Relaxed structures from a DFT study of these cases:
- As in place of one Al atom in the top plane of the Al/Sc-terminated Al3Sc(111) surface
- As in place of one Al atom 2.5 Å below the Al/Sc-terminated Al3Sc(111) surface
- As in place of one Al atom 4.9 Å below the Al/Sc-terminated Al3Sc(111) surface

They can include metastable forms, forms that only their symmetry keeps from distorting, and reference structures, such as a clean host or a free molecule. Many lattices were held, and may come from another functional. Learned potentials proposed many of the starting structures, and made any amorphous part.

A slab (53 Al, 1 As and 18 Sc atoms), relaxed in rev-vdW-DF2 with the first 24 atoms held:
72
Lattice="10.0212 0 0 -5.0106 8.6786 0 0 0 25.3" pbc="T T F"
Sc 3.34 0 5.5
Al 8.351 0 5.5
Al 0.835 1.446 5.5
Al 5.846 1.446 5.5
Sc -1.67 2.893 5.5
Al 3.34 2.893 5.5
Al 0.835 4.339 5.5
Al 5.846 4.339 5.5
Al -1.67 5.786 5.5
Sc 3.34 5.786 5.5
Al -4.176 7.232 5.5
Al 0.835 7.232 5.5
Al 1.67 0 7.862
Sc 6.681 0 7.862
Al -0.835 1.446 7.862
Al 4.176 1.446 7.862
Sc 1.67 2.893 7.862
Al 6.681 2.893 7.862
Al -0.835 4.339 7.862
Al 4.175 4.339 7.862
Sc -3.34 5.786 7.862
Al 1.67 5.786 7.862
Al -0.835 7.232 7.862
Al 4.175 7.232 7.862
Sc 0.004 0.001 10.23
Al 5.023 0.001 10.243
Al 7.518 1.449 10.232
Al 2.504 1.453 10.238
Al 0.009 2.895 10.242
Sc 5.009 2.896 10.23
Al -2.508 4.347 10.242
Al 2.506 4.345 10.235
Sc 0.002 5.79 10.242
Al 5.017 5.788 10.239
Al -2.501 7.236 10.235
Al 2.501 7.243 10.243
Sc 3.344 0 12.616
Al 8.344 0 12.595
Al 0.839 1.44 12.603
Al 5.849 1.441 12.595
Sc -1.669 2.896 12.619
Al 3.342 2.892 12.606
Al 0.841 4.339 12.606
Al 5.837 4.34 12.603
Al -1.674 5.791 12.606
Sc 3.339 5.789 12.616
Al 0.836 7.234 12.628
Al 5.844 7.233 12.607
Sc 1.676 2.893 14.939
Sc -3.344 5.791 14.94
Al 1.698 0.003 15.03
Sc 6.699 0.032 14.983
Al 4.166 1.432 15.013
Al -0.814 1.478 14.951
Al 6.697 2.928 14.951
Al -0.841 4.33 15.012
Al 4.164 4.365 15.03
Al 1.703 5.789 15.013
Al 4.167 7.218 15.013
Al -0.849 7.262 15.013
Sc 9.928 0.051 17.291
Sc 5.1 2.838 17.291
Sc 0.001 5.789 17.307
Al 2.507 1.436 17.515
As 7.5 1.42 17.49
Al 0.017 2.958 17.484
Al -2.459 4.387 17.483
Al 4.999 5.782 17.514
Al 2.487 7.135 17.479
Al -0.075 8.614 17.478
Al 2.549 4.324 17.556
Al -2.54 7.263 17.556

A slab (53 Al, 1 As and 18 Sc atoms), relaxed in rev-vdW-DF2 with the first 24 atoms held:
72
Lattice="10.0212 0 0 -5.0106 8.6786 0 0 0 25.3" pbc="T T F"
Sc 3.34 0 5.5
Al 8.351 0 5.5
Al 0.835 1.446 5.5
Al 5.846 1.446 5.5
Sc -1.67 2.893 5.5
Al 3.34 2.893 5.5
Al 0.835 4.339 5.5
Al 5.846 4.339 5.5
Al -1.67 5.786 5.5
Sc 3.34 5.786 5.5
Al -4.176 7.232 5.5
Al 0.835 7.232 5.5
Al 1.67 0 7.862
Sc 6.681 0 7.862
Al -0.835 1.446 7.862
Al 4.176 1.446 7.862
Sc 1.67 2.893 7.862
Al 6.681 2.893 7.862
Al -0.835 4.339 7.862
Al 4.175 4.339 7.862
Sc -3.34 5.786 7.862
Al 1.67 5.786 7.862
Al -0.835 7.232 7.862
Al 4.175 7.232 7.862
Sc 0 0.002 10.238
Al 5.021 0.004 10.243
Al 2.494 1.462 10.248
Al 7.522 1.457 10.249
Al 0 2.892 10.243
Sc 5.012 2.894 10.238
Al -2.506 4.339 10.243
Al 2.513 4.341 10.229
Sc 0.004 5.792 10.23
Al 5.03 5.784 10.248
Al -2.507 7.24 10.229
Al 2.504 7.244 10.243
Al 0.869 4.347 12.548
Al -1.681 5.819 12.548
Sc 3.333 0.008 12.613
Al 0.822 1.439 12.626
Al 5.845 1.445 12.608
Al 3.336 2.893 12.623
Al 5.845 4.325 12.626
Sc 3.351 5.783 12.613
Al -4.174 7.228 12.623
Al 0.83 7.224 12.611
Al 3.339 8.677 12.608
Sc -1.655 2.92 12.692
Al 4.121 1.443 15.029
Sc 1.577 2.935 14.954
As -0.869 4.28 14.987
Al 4.165 4.345 15.023
Sc -3.257 5.726 14.954
Al 1.773 5.82 14.994
Al 4.199 7.183 15.029
Al -0.857 7.339 14.994
Al -3.331 8.672 15.022
Sc 1.661 8.663 14.951
Al 9.156 1.381 15.054
Al 6.64 2.834 15.054
Sc -0.049 5.7 17.139
Sc 4.978 2.865 17.32
Sc 5.003 8.636 17.32
Al 2.487 1.4 17.509
Al 2.476 4.332 17.493
Al 4.979 5.747 17.51
Al -2.497 7.204 17.493
Al 2.496 7.163 17.493
Al -0.055 8.636 17.493
Al 7.5 1.419 17.555
Al -0.025 2.807 17.622
Al 7.454 4.275 17.623

A slab (53 Al, 1 As and 18 Sc atoms), relaxed in rev-vdW-DF2 with the first 24 atoms held:
72
Lattice="10.0212 0 0 -5.0106 8.6786 0 0 0 25.3" pbc="T T F"
Sc 3.34 0 5.5
Al 8.351 0 5.5
Al 0.835 1.446 5.5
Al 5.846 1.446 5.5
Sc -1.67 2.893 5.5
Al 3.34 2.893 5.5
Al 0.835 4.339 5.5
Al 5.846 4.339 5.5
Al -1.67 5.786 5.5
Sc 3.34 5.786 5.5
Al -4.176 7.232 5.5
Al 0.835 7.232 5.5
Al 1.67 0 7.862
Sc 6.681 0 7.862
Al -0.835 1.446 7.862
Al 4.176 1.446 7.862
Sc 1.67 2.893 7.862
Al 6.681 2.893 7.862
Al -0.835 4.339 7.862
Al 4.175 4.339 7.862
Sc -3.34 5.786 7.862
Al 1.67 5.786 7.862
Al -0.835 7.232 7.862
Al 4.175 7.232 7.862
Sc 10.017 0.003 10.234
Al 7.509 1.448 10.242
Al 2.5 1.452 10.239
Al 2.509 4.334 10.242
Al -2.472 4.36 10.186
Sc 0.005 5.783 10.234
Al 5.011 5.825 10.186
Al -2.505 7.233 10.238
Al 0.007 8.678 10.239
Al 0.012 2.889 10.254
Sc 5.029 2.925 10.307
Al 2.496 7.241 10.254
Al 0.795 1.443 12.614
Al 5.834 1.354 12.626
Al 3.265 2.837 12.627
Sc 8.268 2.919 12.623
Al 0.826 4.319 12.609
As 5.83 4.314 12.598
Sc 3.403 5.727 12.623
Al -1.614 5.816 12.588
Al 0.851 7.196 12.614
Al -4.179 7.296 12.588
Sc -1.677 8.667 12.619
Al 3.327 8.66 12.609
Sc 6.637 5.711 14.845
Al 4.15 1.405 15.036
Al 9.163 1.434 15.004
Sc 1.642 2.87 14.955
Al -0.878 4.302 15.019
Al 1.67 5.761 15.004
Al -0.87 7.229 15.021
Al 4.163 7.177 15.02
Al -3.327 8.648 15.021
Sc 1.663 8.644 14.955
Al 6.711 2.817 15.109
Al 4.093 4.329 15.11
Sc 4.992 2.863 17.33
Sc -0.016 5.761 17.296
Sc 4.997 8.653 17.296
Al 2.496 1.399 17.493
Al -0.05 2.872 17.481
Al 7.506 4.314 17.505
Al 4.992 5.765 17.506
Al -2.523 7.203 17.521
Al 2.511 7.179 17.482
Al -0.038 8.648 17.492
Al 7.509 1.425 17.56
Al 2.489 4.323 17.56
